Relaxed surfaces of S4AlGa2 (P63/mmc)

Miller indices refer to the conventional cell with roughly a = 3.6 Å, c = 51.6 Å. A slab's termination, or an adsorbate's site, needn't be the most stable one. Unless it was free, the lattice is the bulk crystal's, which may come from another functional.

A (0001) slab (4 Al, 8 Ga and 16 S atoms), relaxed in r2SCAN+rVV10:
28
Lattice="3.5713 0 0 -1.7857 3.0928 0 0 0 62.468" pbc="T T F"
S 1.786 1.031 6.97
Al 0 0 8.068
S 0 2.062 9.564
Ga 0 2.062 11.755
S 1.786 1.031 12.803
S 0 2.062 16.01
Ga 1.786 1.031 17.085
Ga 1.786 1.031 19.522
S 0 2.062 20.597
S 1.786 1.031 23.804
Ga 0 2.062 24.852
S 0 2.062 27.042
Al 0 0 28.539
S 1.786 1.031 29.637
S 0 2.062 32.831
Al 0 0 33.929
S 1.786 1.031 35.426
Ga 1.786 1.031 37.616
S 0 2.062 38.664
S 1.786 1.031 41.871
Ga 0 2.062 42.946
Ga 0 2.062 45.383
S 1.786 1.031 46.458
S 0 2.062 49.665
Ga 1.786 1.031 50.713
S 1.786 1.031 52.904
Al 0 0 54.4
S 0 2.062 55.498

A (0001) slab (8 Al, 16 Ga and 32 S atoms), relaxed in r2SCAN+rVV10 with the first 28 atoms held:
56
Lattice="3.5713 0 0 -1.7857 3.0928 0 0 0 114.1908" pbc="T T F"
S 0 2.062 32.831
Al 0 0 33.929
S 1.786 1.031 35.426
Ga 1.786 1.031 37.616
S 0 2.062 38.664
S 1.786 1.031 41.871
Ga 0 2.062 42.946
Ga 0 2.062 45.383
S 1.786 1.031 46.458
S 0 2.062 49.665
Ga 1.786 1.031 50.713
S 1.786 1.031 52.904
Al 0 0 54.4
S 0 2.062 55.498
S 1.786 1.031 58.693
Al 0 0 59.791
S 0 2.062 61.287
Ga 0 2.062 63.478
S 1.786 1.031 64.526
S 0 2.062 67.733
Ga 1.786 1.031 68.808
Ga 1.786 1.031 71.244
S 0 2.062 72.32
S 1.786 1.031 75.527
Ga 0 2.062 76.575
S 0 2.062 78.765
Al 0 0 80.261
S 1.786 1.031 81.359
S 1.786 1.031 6.97
Al 0 0 8.068
S 0 2.062 9.564
Ga 0 2.062 11.755
S 1.786 1.031 12.803
S 0 2.062 16.01
Ga 1.786 1.031 17.085
Ga 1.786 1.031 19.522
S 0 2.062 20.597
S 1.786 1.031 23.804
Ga 0 2.062 24.852
S 0 2.062 27.042
Al 0 0 28.539
S 1.786 1.031 29.637
S 0 2.062 84.554
Al 0 0 85.652
S 1.786 1.031 87.148
Ga 1.786 1.031 89.339
S 0 2.062 90.387
S 1.786 1.031 93.594
Ga 0 2.062 94.669
Ga 0 2.062 97.106
S 1.786 1.031 98.181
S 0 2.062 101.388
Ga 1.786 1.031 102.436
S 1.786 1.031 104.627
Al 0 0 106.123
S 0 2.062 107.221
